Relaxed structures from a DFT study of Ru substituting for Al at the (211) twin boundary in θ-CuAl2

They can include metastable forms and reference structures, such as a clean host or a free molecule. Learned potentials proposed many of the starting structures, and made any amorphous part.

A periodic cell (Al95Cu48Ru), relaxed in r2SCAN with the first 24 atoms held:
144
Lattice="6.8402 -4.8015 0 1.689 9.603 0 0 0 28.1067" pbc="T T T"
Cu 1.464 2.077 0.713
Cu 2.308 6.878 0.713
Al 4.456 -0.753 1.02
Al 5.3 4.048 1.02
Al 5.98 -3.622 1.318
Al 6.825 1.18 1.318
Al 1.536 -0.371 1.495
Al 2.381 4.43 1.495
Al 3.8 1.877 1.702
Al 4.644 6.678 1.702
Cu 6.787 -1.255 1.821
Cu 7.631 3.546 1.821
Cu 1.587 2.341 26.371
Cu 2.431 7.142 26.371
Al 5.429 0.671 26.752
Al 6.273 5.473 26.752
Al 0.71 0.084 27.033
Al 1.554 4.885 27.033
Al 2.979 -1.721 27.088
Al 3.823 3.08 27.088
Al 6.177 -1.979 27.387
Al 7.022 2.823 27.387
Cu 3.087 0.707 27.653
Cu 3.932 5.509 27.653
Cu 5.317 0.293 3.057
Cu 6.163 5.094 3.057
Al 1.45 2.052 3.261
Al 2.297 6.851 3.265
Al 5.307 -2.194 3.709
Al 2.994 -0.578 3.678
Al 6.143 2.611 3.708
Al 3.838 4.226 3.68
Al 7.624 -0.089 4.011
Al 8.472 4.711 4.009
Cu 3.788 1.749 4.243
Cu 4.644 6.554 4.247
Cu 2.28 3.206 5.409
Cu 3.132 8.015 5.4
Al 5.283 0.206 5.604
Al 6.134 5.016 5.616
Al 6.778 -2.451 5.94
Al 7.63 2.358 5.929
Al 2.294 0.742 6.078
Al 3.137 5.547 6.063
Al 4.635 2.895 6.344
Al 3.799 -1.915 6.367
Cu 7.613 -0.125 6.554
Cu 8.468 4.681 6.56
Cu 6.11 1.347 7.713
Cu 5.292 -3.458 7.762
Al 2.26 3.123 7.951
Al 3.135 7.947 7.95
Al 3.787 0.486 8.319
Al 4.633 5.292 8.293
Al 6.129 -1.123 8.387
Al 6.956 3.664 8.353
Al 1.619 5.827 8.641
Al 0.785 0.984 8.708
Cu 3.781 -2 8.922
Cu 4.618 2.825 8.883
Cu 3.093 4.292 10.004
Cu 2.305 -0.548 10.11
Al 5.2 -3.615 10.316
Al 6.106 1.329 10.255
Al 1.636 8.174 10.546
Al 0.849 3.384 10.615
Al 3.167 1.855 10.771
Al 3.996 6.529 10.795
Al 4.646 -0.826 11.007
Cu 1.583 5.742 11.144
Cu 0.762 0.856 11.228
Al 5.276 3.937 11.164
Cu 6.098 -2.364 12.297
Cu 6.942 2.416 12.335
Al 2.282 -0.731 12.682
Ru 3.004 4.018 12.726
Al 7.887 4.695 12.998
Al 7.216 -0.164 13.061
Al 4.634 1.856 13.103
Al 5.584 6.497 13.061
Al 1.59 1.982 13.218
Al 2.416 6.592 13.265
Cu 4.691 -0.671 13.557
Cu 5.575 4.074 13.67
Cu 6.3 -2.095 14.745
Cu 7.135 2.621 14.775
Al 4.075 5.418 15.002
Al 3.284 0.691 15.08
Al 1.965 3.581 15.19
Al 2.642 8.321 15.294
Al 6.24 0.291 15.582
Al 7.065 5.112 15.552
Al 3.93 -1.947 15.725
Cu 0.962 1.205 15.81
Al 4.81 2.849 15.81
Cu 1.794 6.005 15.935
Cu 2.398 -0.363 17.089
Cu 3.26 4.465 17.124
Al 6.274 -2.1 17.294
Al 7.142 2.707 17.354
Al 4.731 0.532 17.734
Al 2.43 2.146 17.688
Al 5.582 5.333 17.724
Al 3.26 6.948 17.777
Al 0.103 0.072 18.041
Al 0.939 4.832 18.081
Cu 3.921 -1.801 18.287
Cu 4.779 3.008 18.322
Cu 5.437 -3.236 19.458
Cu 6.28 1.553 19.485
Al 2.422 -0.251 19.647
Al 3.276 4.557 19.668
Al 0.944 2.416 19.957
Al 1.771 7.216 20
Al 5.418 -0.777 20.113
Al 6.267 4.031 20.123
Al 3.919 1.864 20.414
Al 4.76 6.68 20.408
Cu 0.087 0.102 20.613
Cu 0.93 4.886 20.634
Cu 2.425 3.418 21.782
Cu 3.266 8.235 21.785
Al 5.427 -3.15 22.013
Al 6.275 1.645 22.028
Al 3.927 -0.509 22.349
Al 1.587 1.103 22.414
Al 4.769 4.293 22.354
Al 2.435 5.902 22.413
Al 6.915 -1.02 22.762
Al 7.757 3.791 22.754
Cu 3.927 1.962 22.96
Cu 4.769 6.767 22.956
Cu 5.408 0.525 24.172
Cu 6.254 5.33 24.166
Al 2.425 3.491 24.322
Al 3.268 8.297 24.321
Al 6.903 -3.397 24.604
Al 7.749 1.405 24.602
Al 4.532 -1.801 24.819
Al 5.376 3.003 24.818
Al 3.075 0.802 25.088
Al 3.919 5.601 25.085
Cu 6.914 -0.915 25.309
Cu 7.756 3.888 25.31

A slab (Al95Cu48Ru), relaxed in r2SCAN with the first 24 atoms held:
144
Lattice="6.8402 -4.8015 0 1.689 9.603 0 0 0 39.64" pbc="T T F"
Cu 1.571 2.317 17.955
Cu 2.416 7.118 17.955
Al 5.417 0.649 18.338
Al 6.262 5.45 18.338
Al 0.703 0.057 18.611
Al 1.547 4.858 18.611
Al 2.96 -1.743 18.666
Al 3.805 3.059 18.666
Al 6.166 -2.003 18.966
Al 7.01 2.799 18.966
Cu 3.075 0.682 19.226
Cu 3.92 5.484 19.226
Cu 1.445 2.041 20.403
Cu 2.289 6.843 20.403
Al 4.431 -0.789 20.708
Al 5.276 4.013 20.708
Al 5.963 -3.666 20.989
Al 6.808 1.135 20.989
Al 1.511 -0.405 21.178
Al 2.356 4.396 21.178
Al 3.778 1.839 21.382
Al 4.623 6.64 21.382
Cu 6.763 -1.296 21.505
Cu 7.607 3.505 21.505
Cu 6.271 -1.973 6.479
Cu 7.116 2.828 6.478
Al 3.357 1.127 6.882
Al 4.204 5.929 6.886
Al 6.203 0.477 6.981
Al 7.048 5.277 6.986
Al 1.707 3.534 7.051
Al 2.551 8.336 7.052
Al 4.05 -1.523 7.246
Al 4.894 3.276 7.246
Cu 0.911 1.22 7.473
Cu 1.756 6.021 7.471
Cu 2.389 -0.257 8.721
Cu 3.233 4.544 8.72
Al 6.265 -2.081 8.97
Al 7.11 2.72 8.968
Al 4.764 0.569 9.299
Al 5.607 5.371 9.302
Al 2.395 2.203 9.423
Al 3.24 7.005 9.423
Al 0.068 0.075 9.655
Al 0.913 4.877 9.654
Cu 3.915 -1.746 9.848
Cu 4.759 3.056 9.848
Cu 5.395 -3.217 11.072
Cu 6.239 1.584 11.071
Al 2.408 -0.237 11.269
Al 3.252 4.565 11.269
Al 0.891 2.427 11.59
Al 1.736 7.229 11.589
Al 5.386 -0.744 11.685
Al 6.231 4.056 11.685
Al 3.902 1.905 11.993
Al 4.746 6.706 11.993
Cu 0.052 0.097 12.217
Cu 0.897 4.898 12.218
Cu 2.395 3.427 13.383
Cu 3.24 8.229 13.382
Al 5.398 -3.16 13.616
Al 6.242 1.642 13.615
Al 3.894 -0.513 13.931
Al 4.739 4.288 13.931
Al 1.565 1.103 13.999
Al 2.409 5.906 13.999
Al 6.887 -1.026 14.345
Al 7.732 3.776 14.345
Cu 3.902 1.957 14.552
Cu 4.747 6.76 14.553
Cu 5.386 0.511 15.749
Cu 6.231 5.312 15.748
Al 2.401 3.474 15.913
Al 3.244 8.277 15.912
Al 6.879 -3.412 16.193
Al 7.723 1.39 16.192
Al 4.512 -1.813 16.405
Al 5.358 2.987 16.404
Al 3.059 0.783 16.672
Al 3.903 5.584 16.672
Cu 6.893 -0.93 16.896
Cu 7.738 3.872 16.896
Cu 5.303 0.256 22.737
Cu 6.148 5.059 22.737
Al 2.277 6.814 22.949
Al 1.435 2.011 22.951
Al 5.284 -2.23 23.379
Al 2.98 -0.613 23.359
Al 6.127 2.574 23.375
Al 3.825 4.185 23.364
Al 7.614 -0.134 23.693
Al 8.456 4.671 23.689
Cu 3.784 1.715 23.924
Cu 4.622 6.515 23.921
Cu 2.277 3.167 25.102
Cu 3.111 7.972 25.086
Al 5.286 0.185 25.291
Al 6.121 4.978 25.279
Al 6.776 -2.472 25.605
Al 7.621 2.321 25.603
Al 3.127 5.508 25.75
Al 2.295 0.702 25.752
Al 3.776 -1.933 26.021
Al 4.637 2.85 26.034
Cu 7.624 -0.144 26.238
Cu 8.467 4.653 26.244
Cu 5.263 -3.48 27.383
Cu 6.141 1.331 27.419
Al 2.294 3.142 27.66
Al 3.115 7.924 27.652
Al 6.072 -1.142 27.983
Al 3.782 0.464 27.95
Al 6.946 3.657 28.015
Al 4.62 5.254 27.975
Al 0.787 0.99 28.345
Al 1.641 5.776 28.402
Cu 3.761 -1.99 28.556
Cu 4.64 2.8 28.59
Al 5.319 -3.452 29.94
Cu 2.267 -0.556 29.86
Cu 3.158 4.284 29.869
Al 6.191 1.343 30.024
Al 0.712 3.483 30.144
Al 3.121 1.774 30.243
Al 1.569 8.267 30.189
Al 4.049 6.574 30.296
Al 4.648 -0.825 30.633
Al 5.555 3.992 30.679
Cu 0.733 1.021 30.852
Cu 1.686 5.819 31.015
Ru 2.088 2.979 32.116
Cu 6.16 -2.278 32.172
Cu 7.011 2.498 32.206
Al 3.436 4.92 32.615
Al 7.849 4.851 32.616
Al 2.856 7.625 32.567
Al 7.024 -0.043 32.671
Al 2.353 0.465 32.653
Al 4.553 1.96 32.704
Al 5.573 6.575 32.671
Cu 4.572 -0.573 33.053
Cu 5.61 4.16 33.236

A slab (Al95Cu48Ru), relaxed in r2SCAN with the first 24 atoms held:
144
Lattice="6.8402 -4.8015 0 1.689 9.603 0 0 0 39.64" pbc="T T F"
Cu 1.571 2.317 17.955
Cu 2.416 7.118 17.955
Al 5.417 0.649 18.338
Al 6.262 5.45 18.338
Al 0.703 0.057 18.611
Al 1.547 4.858 18.611
Al 2.96 -1.743 18.666
Al 3.805 3.059 18.666
Al 6.166 -2.003 18.966
Al 7.01 2.799 18.966
Cu 3.075 0.682 19.226
Cu 3.92 5.484 19.226
Cu 1.445 2.041 20.403
Cu 2.289 6.843 20.403
Al 4.431 -0.789 20.708
Al 5.276 4.013 20.708
Al 5.963 -3.666 20.989
Al 6.808 1.135 20.989
Al 1.511 -0.405 21.178
Al 2.356 4.396 21.178
Al 3.778 1.839 21.382
Al 4.623 6.64 21.382
Cu 6.763 -1.296 21.505
Cu 7.607 3.505 21.505
Cu 6.273 -1.973 6.478
Cu 7.118 2.828 6.477
Al 3.36 1.128 6.882
Al 4.206 5.93 6.884
Al 6.205 0.477 6.979
Al 7.049 5.277 6.983
Al 1.708 3.535 7.052
Al 2.553 8.337 7.052
Al 4.052 -1.522 7.245
Al 4.897 3.278 7.244
Cu 0.912 1.22 7.472
Cu 1.758 6.022 7.471
Cu 2.391 -0.256 8.72
Cu 3.235 4.545 8.719
Al 6.267 -2.08 8.968
Al 7.112 2.721 8.967
Al 4.767 0.57 9.298
Al 5.61 5.372 9.3
Al 2.397 2.204 9.423
Al 3.243 7.006 9.423
Al 0.069 0.075 9.654
Al 0.914 4.877 9.653
Cu 3.917 -1.745 9.847
Cu 4.761 3.057 9.846
Cu 5.396 -3.217 11.072
Cu 6.241 1.585 11.069
Al 2.41 -0.235 11.268
Al 3.255 4.566 11.268
Al 0.893 2.428 11.589
Al 1.737 7.23 11.589
Al 5.388 -0.744 11.685
Al 6.233 4.056 11.684
Al 3.904 1.906 11.992
Al 4.748 6.708 11.992
Cu 0.054 0.098 12.217
Cu 0.899 4.899 12.216
Cu 2.397 3.429 13.383
Cu 3.242 8.23 13.381
Al 5.399 -3.158 13.615
Al 6.244 1.643 13.614
Al 3.897 -0.513 13.931
Al 4.741 4.289 13.931
Al 1.567 1.105 13.999
Al 2.41 5.907 13.999
Al 6.889 -1.024 14.345
Al 7.734 3.777 14.344
Cu 3.905 1.958 14.55
Cu 4.747 6.76 14.552
Cu 5.388 0.512 15.748
Cu 6.232 5.313 15.747
Al 2.403 3.475 15.913
Al 3.245 8.277 15.912
Al 6.879 -3.411 16.192
Al 7.724 1.391 16.192
Al 4.512 -1.811 16.405
Al 5.356 2.989 16.406
Al 3.06 0.784 16.672
Al 3.904 5.585 16.672
Cu 6.894 -0.929 16.896
Cu 7.738 3.872 16.895
Cu 5.304 0.258 22.733
Cu 6.15 5.056 22.74
Al 1.441 2.009 22.949
Al 2.282 6.817 22.948
Al 5.285 -2.231 23.381
Al 2.982 -0.621 23.358
Al 6.128 2.572 23.374
Al 3.82 4.177 23.364
Al 7.627 -0.137 23.674
Al 8.469 4.668 23.695
Cu 3.784 1.705 23.931
Cu 4.626 6.504 23.924
Cu 2.283 3.153 25.116
Cu 3.133 7.963 25.097
Al 5.292 0.164 25.284
Al 6.14 4.961 25.285
Al 6.773 -2.494 25.579
Al 7.638 2.314 25.588
Al 3.128 5.493 25.745
Al 2.312 0.697 25.763
Al 3.813 -1.969 26.02
Al 4.652 2.841 26.032
Cu 7.628 -0.162 26.197
Cu 1.665 9.435 26.268
Cu 5.31 -3.522 27.39
Cu 6.166 1.3 27.379
Al 2.334 3.117 27.698
Al 3.147 7.87 27.663
Al 4.679 5.226 27.946
Al 6.147 -1.189 28
Al 3.842 0.435 27.952
Al 7.015 3.608 28.028
Al 0.846 0.997 28.414
Al 1.655 5.655 28.396
Cu 3.82 -2.043 28.529
Cu 4.713 2.748 28.578
Cu 2.397 -0.579 29.784
Cu 3.297 4.286 29.809
Al 6.27 1.193 29.949
Al 5.43 -3.476 29.958
Ru 0.776 3.385 29.958
Al 3.022 1.835 30.19
Al 1.696 8.169 30.186
Al 4.148 6.561 30.35
Al 4.791 -0.939 30.63
Al 5.617 3.903 30.654
Cu 0.812 0.836 30.948
Cu 1.777 5.769 30.915
Cu 6.184 -2.478 32.205
Cu 7.061 2.357 32.15
Al 7.013 -0.178 32.342
Al 2.563 -0.253 32.362
Al 3.399 4.548 32.421
Al 4.655 1.641 32.518
Al 1.814 2.448 32.519
Al 7.856 4.662 32.623
Al 5.543 6.434 32.709
Al 2.717 7.185 32.713
Cu 4.754 -0.78 33.122
Cu 5.585 3.964 33.142

A slab (Al95Cu48Ru), relaxed in r2SCAN with the first 24 atoms held:
144
Lattice="6.8402 -4.8015 0 1.689 9.603 0 0 0 39.64" pbc="T T F"
Cu 1.571 2.317 17.955
Cu 2.416 7.118 17.955
Al 5.417 0.649 18.338
Al 6.262 5.45 18.338
Al 0.703 0.057 18.611
Al 1.547 4.858 18.611
Al 2.96 -1.743 18.666
Al 3.805 3.059 18.666
Al 6.166 -2.003 18.966
Al 7.01 2.799 18.966
Cu 3.075 0.682 19.226
Cu 3.92 5.484 19.226
Cu 1.445 2.041 20.403
Cu 2.289 6.843 20.403
Al 4.431 -0.789 20.708
Al 5.276 4.013 20.708
Al 5.963 -3.666 20.989
Al 6.808 1.135 20.989
Al 1.511 -0.405 21.178
Al 2.356 4.396 21.178
Al 3.778 1.839 21.382
Al 4.623 6.64 21.382
Cu 6.763 -1.296 21.505
Cu 7.607 3.505 21.505
Cu 6.272 -1.974 6.481
Cu 7.115 2.827 6.481
Al 3.358 1.127 6.885
Al 4.205 5.929 6.887
Al 6.203 0.476 6.984
Al 7.048 5.276 6.987
Al 1.708 3.534 7.054
Al 2.55 8.336 7.055
Al 4.051 -1.524 7.248
Al 4.895 3.276 7.248
Cu 0.911 1.219 7.474
Cu 1.756 6.02 7.474
Cu 2.389 -0.258 8.722
Cu 3.234 4.543 8.723
Al 6.266 -2.081 8.971
Al 7.11 2.72 8.971
Al 4.765 0.569 9.301
Al 5.608 5.37 9.303
Al 2.396 2.202 9.425
Al 3.241 7.004 9.425
Al 0.068 0.075 9.656
Al 0.913 4.877 9.656
Cu 3.915 -1.746 9.849
Cu 4.76 3.055 9.85
Cu 5.395 -3.218 11.073
Cu 6.239 1.583 11.073
Al 2.408 -0.237 11.27
Al 3.253 4.565 11.271
Al 0.892 2.426 11.591
Al 1.736 7.227 11.59
Al 5.386 -0.746 11.687
Al 6.231 4.056 11.688
Al 3.902 1.904 11.994
Al 4.747 6.706 11.993
Cu 0.053 0.096 12.219
Cu 0.897 4.897 12.219
Cu 2.396 3.426 13.383
Cu 3.24 8.227 13.383
Al 5.397 -3.161 13.616
Al 6.242 1.641 13.617
Al 3.894 -0.515 13.932
Al 4.739 4.287 13.932
Al 1.565 1.103 14.001
Al 2.409 5.904 14
Al 6.888 -1.027 14.345
Al 7.732 3.775 14.345
Cu 3.902 1.957 14.553
Cu 4.747 6.759 14.554
Cu 5.386 0.51 15.749
Cu 6.231 5.311 15.748
Al 2.4 3.475 15.913
Al 3.245 8.276 15.913
Al 6.878 -3.412 16.195
Al 7.722 1.389 16.193
Al 4.512 -1.814 16.408
Al 5.357 2.988 16.406
Al 3.058 0.782 16.673
Al 3.904 5.583 16.674
Cu 6.893 -0.93 16.895
Cu 7.738 3.871 16.896
Cu 5.307 0.254 22.738
Cu 6.152 5.057 22.739
Al 1.441 2.012 22.948
Al 2.28 6.814 22.953
Al 5.292 -2.229 23.389
Al 2.98 -0.61 23.365
Al 6.127 2.57 23.378
Al 3.827 4.182 23.352
Al 7.617 -0.141 23.691
Al 8.461 4.673 23.69
Cu 3.78 1.707 23.926
Cu 4.628 6.518 23.917
Cu 2.278 3.159 25.093
Cu 3.123 7.986 25.084
Al 5.286 0.163 25.29
Al 6.127 4.982 25.288
Al 6.782 -2.478 25.62
Al 7.63 2.313 25.602
Al 3.124 5.513 25.713
Al 2.327 0.703 25.814
Al 3.787 -1.942 26.027
Al 4.642 2.839 26.016
Cu 7.633 -0.165 26.243
Cu 8.471 4.653 26.241
Cu 5.297 -3.474 27.417
Cu 6.125 1.289 27.399
Al 3.123 7.922 27.644
Al 2.31 3.098 27.665
Al 4.637 5.284 27.907
Al 6.949 3.643 27.989
Al 6.138 -1.159 28.083
Al 3.759 0.537 28.148
Al 0.799 0.96 28.392
Al 1.611 5.772 28.365
Cu 3.78 -1.99 28.546
Cu 4.664 2.858 28.505
Cu 3.151 4.293 29.742
Cu 2.215 -0.605 29.828
Al 5.243 -3.538 29.972
Al 6.073 1.307 29.973
Al 0.968 3.3 30.209
Al 1.537 8.222 30.185
Al 3.968 6.552 30.26
Ru 3.406 1.681 30.539
Al 4.575 -0.808 30.649
Al 5.394 3.837 30.699
Cu 0.743 0.923 30.919
Cu 1.586 5.791 30.901
Cu 6.083 -2.31 32.065
Cu 7.045 2.486 32.261
Al 3.222 4.434 32.323
Al 2.548 -0.092 32.432
Al 7.019 -0.065 32.585
Al 7.803 4.822 32.649
Al 5.405 6.595 32.595
Al 2.695 7.305 32.602
Al 4.652 1.774 32.695
Al 1.665 2.354 32.758
Cu 4.727 -0.674 33.205
Cu 5.493 4.153 33.158

A slab (Al95Cu48Ru), relaxed in r2SCAN with the first 24 atoms held:
144
Lattice="6.8402 -4.8015 0 1.689 9.603 0 0 0 39.64" pbc="T T F"
Cu 1.571 2.317 17.955
Cu 2.416 7.118 17.955
Al 5.417 0.649 18.338
Al 6.262 5.45 18.338
Al 0.703 0.057 18.611
Al 1.547 4.858 18.611
Al 2.96 -1.743 18.666
Al 3.805 3.059 18.666
Al 6.166 -2.003 18.966
Al 7.01 2.799 18.966
Cu 3.075 0.682 19.226
Cu 3.92 5.484 19.226
Cu 1.445 2.041 20.403
Cu 2.289 6.843 20.403
Al 4.431 -0.789 20.708
Al 5.276 4.013 20.708
Al 5.963 -3.666 20.989
Al 6.808 1.135 20.989
Al 1.511 -0.405 21.178
Al 2.356 4.396 21.178
Al 3.778 1.839 21.382
Al 4.623 6.64 21.382
Cu 6.763 -1.296 21.505
Cu 7.607 3.505 21.505
Cu 6.273 -1.973 6.479
Cu 7.117 2.828 6.478
Al 3.362 1.129 6.886
Al 4.203 5.93 6.883
Al 6.204 0.476 6.983
Al 7.049 5.278 6.981
Al 1.708 3.535 7.053
Al 2.551 8.337 7.053
Al 4.052 -1.525 7.245
Al 4.897 3.28 7.245
Cu 0.913 1.22 7.473
Cu 1.756 6.022 7.472
Cu 2.39 -0.257 8.72
Cu 3.235 4.545 8.72
Al 6.267 -2.08 8.969
Al 7.111 2.721 8.968
Al 4.765 0.569 9.301
Al 5.61 5.371 9.299
Al 2.397 2.204 9.425
Al 3.241 7.005 9.423
Al 0.069 0.075 9.655
Al 0.913 4.878 9.654
Cu 3.916 -1.746 9.847
Cu 4.761 3.056 9.847
Cu 5.396 -3.217 11.071
Cu 6.24 1.585 11.072
Al 2.409 -0.236 11.269
Al 3.254 4.566 11.268
Al 0.892 2.427 11.59
Al 1.737 7.229 11.589
Al 5.387 -0.746 11.686
Al 6.231 4.057 11.685
Al 3.903 1.906 11.992
Al 4.747 6.707 11.993
Cu 0.053 0.097 12.217
Cu 0.898 4.899 12.217
Cu 2.397 3.428 13.381
Cu 3.241 8.229 13.382
Al 5.399 -3.16 13.615
Al 6.243 1.643 13.616
Al 3.895 -0.513 13.931
Al 4.74 4.288 13.932
Al 1.565 1.105 13.999
Al 2.411 5.906 13.998
Al 6.889 -1.026 14.344
Al 7.734 3.776 14.344
Cu 3.903 1.958 14.553
Cu 4.748 6.759 14.552
Cu 5.388 0.51 15.747
Cu 6.232 5.312 15.748
Al 2.402 3.475 15.912
Al 3.247 8.277 15.913
Al 6.879 -3.412 16.191
Al 7.724 1.39 16.192
Al 4.513 -1.814 16.406
Al 5.357 2.988 16.405
Al 3.06 0.782 16.673
Al 3.905 5.584 16.672
Cu 6.894 -0.929 16.895
Cu 7.739 3.872 16.895
Cu 5.304 0.257 22.741
Cu 6.148 5.053 22.736
Al 1.434 2.014 22.946
Al 2.285 6.81 22.942
Al 5.287 -2.232 23.382
Al 2.983 -0.623 23.355
Al 6.131 2.569 23.382
Al 3.824 4.185 23.361
Al 7.615 -0.129 23.688
Al 8.463 4.669 23.681
Cu 3.778 1.71 23.925
Cu 4.633 6.508 23.928
Cu 2.271 3.174 25.086
Cu 3.12 7.963 25.086
Al 5.262 0.154 25.29
Al 6.119 4.97 25.293
Al 6.773 -2.479 25.618
Al 7.621 2.312 25.6
Al 2.281 0.704 25.742
Al 3.133 5.505 25.758
Al 3.779 -1.971 26.047
Al 4.614 2.861 26.044
Cu 7.615 -0.148 26.244
Cu 8.462 4.656 26.208
Cu 5.269 -3.512 27.435
Cu 6.084 1.308 27.381
Al 3.102 7.911 27.643
Al 2.299 3.167 27.651
Al 6.07 -1.159 28.009
Al 3.78 0.443 27.97
Al 6.932 3.618 27.953
Al 4.58 5.268 28.015
Al 0.813 1.008 28.308
Al 1.587 5.79 28.399
Cu 3.758 -2.058 28.61
Cu 4.622 2.816 28.62
Cu 2.247 -0.543 29.744
Al 6.04 1.19 29.933
Cu 3.111 4.278 29.884
Al 5.329 -3.542 29.988
Al 1.567 8.227 30.144
Al 0.725 3.45 30.168
Al 3.173 1.745 30.328
Al 3.899 6.631 30.436
Al 4.552 -0.919 30.691
Cu 0.839 1.068 30.829
Al 5.432 3.904 30.777
Cu 1.482 5.782 30.921
Cu 6.138 -2.383 32.142
Ru 7.478 4.63 32.061
Cu 6.63 2.201 32.215
Al 2.238 -0.301 32.378
Al 3.158 4.832 32.519
Al 6.818 -0.145 32.632
Al 5.569 6.226 32.635
Al 1.775 2.484 32.668
Al 4.379 1.468 32.801
Al 2.126 7.4 32.781
Cu 4.464 -0.969 33.152
Cu 5.231 3.843 33.247
